Relaxed point defects in InO5Y3S (R3m)

Each is one defect in a periodic cell, named by the atoms that it adds and removes. Nearby atoms may have rearranged, and its site needn't be the most stable one. Unless it was free, the lattice is the bulk crystal's, which may come from another functional.

N in place of one O atom (In7NO34S7Y21, charge +3, atomic moments summing to 1.6 μB), loosely relaxed in r2SCAN:
70
Lattice="-9.3207 3.2288 0 -1.8641 9.6864 0 0 -4.305 -12.7648" pbc="T T T"
In -3.734 2.157 -12.584
O -3.707 -2.158 -12.511
O -9.325 1.102 -12.528
O -5.557 1.08 -12.487
O -1.91 1.093 -12.506
O -7.482 4.315 -12.513
O -3.708 4.273 -12.479
O -9.317 7.507 -12.512
O -5.588 -1.078 -10.699
O -1.856 -1.075 -10.716
O -7.429 2.153 -10.691
O -9.33 5.35 -10.71
O -5.583 5.37 -10.703
O -1.853 5.386 -10.697
O -3.717 2.148 -10.519
Y -9.309 1.089 -10.051
Y -1.827 1.036 -9.954
Y -7.45 4.313 -10.014
Y -3.719 4.337 -9.969
Y -9.306 7.504 -10.046
Y -5.589 7.532 -10.036
Y -5.598 1.052 -9.945
S -7.45 -0.01 -8.24
S -3.708 -0.047 -8.192
S -9.292 3.2 -8.187
S -5.565 3.248 -8.176
S -1.828 3.207 -8.219
S -7.461 6.459 -8.2
S -3.728 6.478 -8.224
Y -1.856 5.372 -6.511
Y -3.686 2.089 -6.299
Y -7.405 2.166 -6.289
Y -7.489 8.586 -6.272
Y -1.814 -1.119 -6.226
Y -9.304 5.4 -6.223
Y -5.531 5.38 -6.223
O -5.584 1.032 -5.757
O -1.812 1.034 -5.712
O -7.41 4.352 -5.715
O -5.582 7.543 -5.714
O -3.564 4.295 -5.613
O -9.494 7.612 -5.561
O -11.097 10.618 -5.605
O -3.734 1.976 -4.073
O -7.309 2.251 -4.066
O -9.282 5.363 -3.998
O -5.502 5.388 -3.972
O -7.473 8.562 -4.043
O -3.661 8.572 -3.98
Y -5.587 0.978 -3.365
Y -1.83 1.038 -3.356
Y -3.894 3.952 -3.353
Y -5.629 7.595 -3.419
Y -7.388 4.375 -3.345
Y -10.959 11.087 -3.347
Y -9.196 7.424 -3.233
N -2.924 5.997 -2.592
O -1.895 3.325 -2.229
O -9.423 9.645 -2.231
O -5.578 3.155 -2.13
O -9.254 3.274 -2.133
O -7.427 6.484 -2.142
O -5.581 9.643 -2.149
O -3.896 6.559 -1.966
In -9.304 3.241 -0.087
In -5.584 3.206 -0.089
In -1.877 3.239 -0.144
In -7.436 6.469 -0.09
In -9.343 9.674 -0.142
In -5.593 9.674 -0.112

N in place of one O atom (In7NO34S7Y21, charge +2, atomic moments summing to 0.8 μB), loosely relaxed in r2SCAN:
70
Lattice="-9.3207 3.2288 0 -1.8641 9.6864 0 0 -4.305 -12.7648" pbc="T T T"
In -3.75 2.115 -12.712
O -3.722 -2.165 -12.5
O -5.614 1.032 -12.472
O -1.862 1.03 -12.46
O -9.329 1.078 -12.504
O -7.479 4.298 -12.495
O -9.342 7.489 -12.508
O -3.737 4.306 -12.424
O -5.6 -1.103 -10.69
O -1.867 -1.108 -10.696
O -7.445 2.147 -10.681
O -9.324 5.352 -10.698
O -5.613 5.372 -10.683
O -1.855 5.377 -10.693
O -3.729 2.125 -10.614
Y -5.6 1.047 -9.982
Y -1.841 1.03 -9.998
Y -9.317 1.072 -10.043
Y -7.461 4.299 -10.006
Y -3.734 4.31 -10.011
Y -9.323 7.498 -10.04
Y -5.597 7.522 -10.026
S -7.447 -0.013 -8.24
S -3.72 -0.032 -8.205
S -9.3 3.201 -8.193
S -5.568 3.232 -8.186
S -1.85 3.206 -8.238
S -7.467 6.458 -8.188
S -3.738 6.457 -8.23
Y -1.867 5.377 -6.496
Y -1.821 -1.094 -6.256
Y -3.697 2.11 -6.282
Y -7.419 2.158 -6.264
Y -7.478 8.586 -6.255
Y -9.304 5.41 -6.229
Y -5.531 5.381 -6.2
O -5.59 1.03 -5.751
O -1.818 1.078 -5.745
O -7.409 4.346 -5.713
O -5.57 7.536 -5.72
O -3.579 4.306 -5.607
O -1.801 7.397 -5.637
O -9.485 7.629 -5.565
O -3.742 2 -4.063
O -3.679 8.649 -4.06
O -7.342 2.23 -4.05
O -9.271 5.382 -4.018
O -7.43 8.547 -4.034
O -5.514 5.397 -3.939
Y -5.598 0.983 -3.358
Y -1.828 1.073 -3.364
Y -5.56 7.601 -3.394
Y -3.881 4 -3.306
Y -7.407 4.355 -3.339
Y -1.735 7.807 -3.33
Y -9.185 7.442 -3.227
O -2.852 5.9 -2.761
O -1.866 3.259 -2.214
O -9.353 9.63 -2.218
O -5.583 3.15 -2.123
O -9.262 3.307 -2.142
O -7.435 6.484 -2.131
O -5.569 9.643 -2.142
N -3.383 6.854 -1.964
In -0.019 -0.016 -0.101
In -5.61 3.181 -0.083
In -1.872 3.21 -0.136
In -7.454 6.451 -0.084
In -9.349 9.653 -0.142
In -5.599 9.666 -0.105

N in place of one O atom (In7NO34S7Y21, charge +1, atomic moments summing to 1.5 μB), loosely relaxed in r2SCAN:
70
Lattice="-9.3207 3.2288 0 -1.8641 9.6864 0 0 -4.305 -12.7648" pbc="T T T"
O -3.718 -2.139 -12.467
O -9.326 1.087 -12.469
O -7.459 4.307 -12.457
O -9.327 7.52 -12.455
O -5.588 1.072 -12.444
O -1.868 1.077 -12.443
O -3.726 4.309 -12.445
O -5.59 -1.082 -10.664
O -1.86 -1.082 -10.679
O -3.724 2.15 -10.663
O -7.452 2.152 -10.665
O -9.316 5.37 -10.67
O -5.594 5.384 -10.674
O -1.858 5.383 -10.662
Y -9.318 1.08 -10.009
Y -5.582 1.077 -9.996
Y -1.858 1.064 -10.003
Y -7.45 4.304 -9.995
Y -3.73 4.304 -10.005
Y -9.313 7.521 -10.005
Y -5.587 7.534 -10.006
S -7.443 0.002 -8.209
S -3.718 -0.002 -8.194
S -9.318 3.211 -8.182
S -5.583 3.228 -8.185
S -1.86 3.21 -8.212
S -7.452 6.453 -8.194
S -3.725 6.459 -8.207
Y -1.833 5.363 -6.395
Y -1.849 -1.088 -6.214
Y -7.462 2.134 -6.209
Y -3.73 2.159 -6.216
Y -9.314 5.369 -6.229
Y -5.575 5.378 -6.224
Y -7.442 8.604 -6.235
O -5.598 1.07 -5.7
O -1.871 1.08 -5.699
O -7.445 4.294 -5.707
O -3.652 4.335 -5.662
O -9.336 7.538 -5.697
O -5.572 7.53 -5.703
O -1.862 7.432 -5.634
O -7.468 2.16 -3.988
O -3.762 2.159 -3.992
O -9.311 5.366 -4.002
O -5.611 5.385 -4.002
O -7.421 8.603 -4.008
O -3.719 8.647 -3.994
N -1.872 5.363 -3.935
Y -5.606 1.06 -3.32
Y -1.886 1.111 -3.329
Y -7.463 4.304 -3.321
Y -9.18 7.472 -3.299
Y -5.561 7.545 -3.316
Y -3.869 4.268 -3.248
Y -1.88 7.671 -3.226
O -1.862 3.325 -2.156
O -9.332 3.246 -2.098
O -5.628 3.223 -2.097
O -7.42 6.453 -2.104
O -3.716 6.473 -2.102
O -9.373 9.658 -2.134
O -5.593 9.701 -2.115
In -9.323 3.235 -0.063
In -5.6 3.224 -0.066
In -1.863 3.247 -0.104
In -7.446 6.458 -0.072
In -3.728 6.461 -0.07
In -9.327 9.672 -0.089
In -5.59 9.691 -0.085

N in place of one O atom (In16NO79S16Y48, charge -1), relaxed in r2SCAN:
160
Lattice="-14.9131 0 0 -7.4566 -12.9151 0 -7.4566 4.305 12.7648" pbc="T T T"
O -18.64 -10.762 0.328
O -14.912 -10.764 0.33
O -11.185 -10.762 0.328
O -16.778 -7.532 0.33
O -13.047 -7.532 0.33
O -9.319 -7.523 0.336
O -5.592 -7.523 0.336
O -14.912 -4.305 0.328
O -11.175 -4.309 0.336
O -7.456 -4.305 0.335
O -3.737 -4.309 0.336
O -9.311 -1.082 0.336
O -5.6 -1.082 0.336
O -7.456 -10.684 0.383
O -12.98 -1.115 0.383
O -1.931 -1.115 0.383
O -20.484 -9.676 2.117
O -16.772 -9.683 2.104
O -13.053 -9.683 2.104
O -9.341 -9.676 2.117
O -18.64 -6.457 2.107
O -14.913 -6.462 2.104
O -11.185 -6.457 2.107
O -7.456 -6.455 2.108
O -16.775 -3.251 2.117
O -13.05 -3.251 2.117
O -9.318 -3.23 2.108
O -5.594 -3.229 2.108
O -14.912 0.001 2.061
O -11.165 0.014 2.117
O -7.456 0.001 2.107
O -3.747 0.014 2.117
Y -22.369 -10.757 2.751
Y -18.636 -10.76 2.774
Y -14.913 -10.765 2.771
Y -11.189 -10.76 2.773
Y -20.504 -7.533 2.773
Y -16.779 -7.532 2.771
Y -13.046 -7.532 2.771
Y -9.321 -7.532 2.773
Y -18.641 -4.306 2.773
Y -14.913 -4.31 2.773
Y -11.184 -4.306 2.773
Y -7.456 -4.305 2.775
Y -16.781 -1.079 2.751
Y -13.044 -1.079 2.751
Y -9.319 -1.076 2.773
Y -5.593 -1.076 2.773
S -22.369 -8.61 4.567
S -18.637 -8.605 4.572
S -14.912 -8.609 4.558
S -11.188 -8.605 4.571
S -20.505 -5.38 4.571
S -16.778 -5.386 4.572
S -13.047 -5.386 4.572
S -9.32 -5.38 4.572
S -18.639 -2.151 4.567
S -11.185 -2.151 4.567
S -7.456 -2.152 4.572
S -14.912 -2.142 4.557
S -16.769 1.073 4.557
S -13.056 1.073 4.557
S -9.314 1.079 4.572
S -5.597 1.079 4.572
Y -24.231 -9.685 6.542
Y -20.507 -9.686 6.542
Y -14.913 -6.452 6.55
Y -16.777 -3.225 6.542
Y -13.048 -3.225 6.542
Y -18.639 0 6.542
Y -14.912 0.001 6.54
Y -11.186 0 6.542
Y -16.78 -9.687 6.55
Y -13.045 -9.687 6.55
Y -22.369 -6.455 6.552
Y -18.637 -6.459 6.566
Y -11.189 -6.459 6.566
Y -20.506 -3.228 6.552
Y -9.32 -3.228 6.552
Y -7.456 0.007 6.566
O -14.913 -4.288 7.047
O -18.627 2.146 7.047
O -11.198 2.146 7.047
O -24.232 -7.535 7.06
O -20.507 -7.535 7.06
O -16.77 -7.537 7.057
O -13.055 -7.537 7.057
O -22.369 -4.304 7.062
O -18.639 -4.301 7.06
O -11.186 -4.301 7.06
O -20.502 -1.075 7.06
O -16.774 -1.073 7.054
O -13.051 -1.073 7.054
O -9.323 -1.075 7.06
O -14.913 2.15 7.054
O -7.456 2.161 7.057
O -24.226 -9.69 8.762
O -20.512 -9.69 8.762
O -16.808 -9.703 8.75
O -13.017 -9.703 8.75
O -22.369 -6.457 8.77
O -18.645 -6.453 8.776
O -11.18 -6.454 8.777
O -14.913 -6.42 8.75
O -20.505 -3.227 8.77
O -16.777 -3.219 8.762
O -13.049 -3.219 8.762
O -9.321 -3.227 8.77
O -18.633 -0.003 8.762
O -14.912 0.001 8.763
O -11.192 -0.003 8.762
O -7.456 -0.004 8.777
Y -24.24 -7.536 9.45
Y -20.499 -7.536 9.45
Y -22.369 -4.304 9.449
Y -18.635 -4.308 9.45
Y -14.913 -4.298 9.448
Y -11.19 -4.308 9.45
Y -20.506 -1.068 9.45
Y -16.775 -1.074 9.449
Y -13.05 -1.074 9.449
Y -9.32 -1.068 9.45
Y -18.636 2.151 9.448
Y -14.913 2.152 9.449
Y -11.189 2.151 9.448
Y -16.738 -7.555 9.483
Y -13.088 -7.555 9.482
Y -7.456 2.199 9.483
N -14.913 -8.608 10.641
O -26.062 -8.619 10.664
O -22.369 -8.612 10.663
O -18.675 -8.618 10.663
O -24.229 -5.377 10.664
O -20.51 -5.377 10.665
O -16.786 -5.344 10.664
O -13.041 -5.344 10.664
O -22.369 -2.156 10.665
O -18.638 -2.149 10.663
O -14.913 -2.142 10.664
O -11.188 -2.149 10.663
O -20.479 1.054 10.663
O -16.769 1.074 10.664
O -13.056 1.074 10.664
O -9.346 1.054 10.664
In -14.913 -8.609 12.644
In -26.094 -8.615 12.692
In -22.369 -8.612 12.69
In -18.643 -8.615 12.692
In -24.234 -5.382 12.69
In -20.504 -5.381 12.69
In -16.773 -5.376 12.692
In -13.052 -5.376 12.692
In -22.369 -2.15 12.69
In -18.638 -2.151 12.69
In -11.186 -2.151 12.69
In -14.912 -2.15 12.692
In -20.499 1.077 12.692
In -16.774 1.076 12.692
In -13.05 1.076 12.692
In -9.326 1.077 12.692

N in place of one O atom (In16NO79S16Y48, atomic moments summing to 0.7 μB), relaxed in r2SCAN:
160
Lattice="-14.9131 0 0 -7.4566 -12.9151 0 -7.4566 4.305 12.7648" pbc="T T T"
O -18.642 -10.764 0.324
O -14.911 -10.763 0.326
O -11.185 -10.765 0.328
O -16.776 -7.534 0.326
O -13.049 -7.535 0.326
O -9.321 -7.531 0.326
O -5.589 -7.533 0.325
O -14.914 -4.306 0.329
O -11.184 -4.307 0.325
O -7.453 -4.303 0.325
O -3.723 -4.304 0.324
O -9.319 -1.074 0.324
O -5.588 -1.074 0.324
O -7.462 -10.721 0.363
O -13.02 -1.102 0.361
O -1.88 -1.088 0.36
O -20.495 -9.681 2.104
O -16.776 -9.686 2.1
O -13.049 -9.685 2.101
O -9.333 -9.679 2.112
O -18.637 -6.457 2.099
O -14.912 -6.459 2.101
O -11.186 -6.458 2.101
O -7.455 -6.457 2.099
O -16.774 -3.237 2.11
O -13.049 -3.242 2.112
O -9.32 -3.228 2.099
O -5.588 -3.227 2.098
O -14.907 0.005 2.118
O -11.177 0.005 2.103
O -7.454 0.002 2.099
O -3.733 0.006 2.109
Y -18.641 -10.763 2.766
Y -14.912 -10.761 2.768
Y -11.185 -10.762 2.773
Y -22.37 -10.749 2.777
Y -20.502 -7.532 2.765
Y -16.775 -7.534 2.768
Y -13.049 -7.534 2.77
Y -9.322 -7.532 2.77
Y -18.638 -4.306 2.769
Y -14.912 -4.307 2.774
Y -11.184 -4.308 2.77
Y -7.454 -4.304 2.765
Y -16.781 -1.079 2.774
Y -13.038 -1.083 2.776
Y -9.318 -1.075 2.764
Y -5.591 -1.074 2.768
S -22.366 -8.606 4.561
S -18.639 -8.61 4.562
S -14.91 -8.609 4.569
S -11.186 -8.609 4.566
S -20.503 -5.38 4.561
S -16.773 -5.384 4.566
S -13.048 -5.384 4.566
S -9.315 -5.378 4.561
S -18.64 -2.152 4.564
S -14.912 -2.155 4.567
S -11.179 -2.151 4.561
S -7.454 -2.152 4.561
S -16.779 1.079 4.567
S -13.045 1.078 4.563
S -9.319 1.077 4.561
S -5.592 1.08 4.566
Y -24.232 -9.687 6.545
Y -20.506 -9.687 6.543
Y -16.781 -9.688 6.536
Y -13.048 -9.682 6.549
Y -22.364 -6.456 6.544
Y -18.644 -6.453 6.533
Y -14.908 -6.459 6.549
Y -11.168 -6.448 6.535
Y -20.502 -3.227 6.545
Y -16.773 -3.229 6.549
Y -13.048 -3.227 6.545
Y -9.316 -3.226 6.543
Y -18.64 0.004 6.549
Y -14.913 0 6.544
Y -11.185 0.001 6.543
Y -7.454 -0.005 6.53
O -24.223 -7.537 7.053
O -20.502 -7.535 7.056
O -16.781 -7.533 7.057
O -13.033 -7.526 7.055
O -22.365 -4.303 7.059
O -18.638 -4.303 7.059
O -14.91 -4.311 7.065
O -11.182 -4.294 7.054
O -20.503 -1.074 7.059
O -16.778 -1.076 7.063
O -13.048 -1.074 7.059
O -9.32 -1.073 7.056
O -7.458 2.147 7.057
O -18.646 2.159 7.065
O -14.911 2.152 7.058
O -11.185 2.152 7.057
O -24.23 -9.688 8.764
O -20.504 -9.687 8.765
O -16.78 -9.69 8.761
O -13.059 -9.688 8.778
O -22.361 -6.455 8.766
O -18.647 -6.455 8.758
O -14.917 -6.461 8.777
O -11.144 -6.435 8.754
O -20.501 -3.226 8.768
O -16.774 -3.229 8.771
O -13.048 -3.224 8.765
O -9.314 -3.223 8.766
O -18.641 0.004 8.771
O -14.913 0.001 8.767
O -11.184 0.001 8.766
O -7.457 -0.003 8.757
Y -24.22 -7.533 9.446
Y -20.507 -7.536 9.447
Y -16.809 -7.533 9.416
Y -13.002 -7.508 9.426
Y -22.366 -4.303 9.447
Y -18.639 -4.303 9.449
Y -11.177 -4.294 9.446
Y -20.502 -1.076 9.449
Y -16.776 -1.075 9.449
Y -13.049 -1.076 9.446
Y -9.323 -1.078 9.446
Y -7.471 2.119 9.412
Y -14.913 2.152 9.445
Y -11.189 2.15 9.445
Y -14.91 -4.305 9.451
Y -18.64 2.156 9.451
O -26.073 -8.605 10.652
O -22.363 -8.609 10.657
O -18.639 -8.607 10.656
N -14.807 -8.519 10.691
O -24.223 -5.374 10.66
O -20.501 -5.381 10.659
O -16.781 -5.39 10.661
O -13.032 -5.361 10.653
O -18.642 -2.151 10.658
O -14.912 -2.152 10.66
O -22.367 -2.147 10.658
O -11.18 -2.146 10.657
O -20.52 1.081 10.66
O -16.778 1.078 10.659
O -13.047 1.078 10.658
O -9.312 1.08 10.657
In -26.103 -8.612 12.681
In -22.367 -8.61 12.685
In -18.631 -8.613 12.688
In -14.898 -8.597 12.743
In -24.234 -5.382 12.686
In -20.503 -5.383 12.686
In -16.78 -5.379 12.691
In -13.052 -5.384 12.682
In -22.369 -2.152 12.686
In -18.642 -2.153 12.686
In -14.911 -2.153 12.687
In -11.182 -2.152 12.685
In -20.505 1.073 12.692
In -16.777 1.077 12.686
In -13.045 1.078 12.686
In -9.317 1.083 12.69
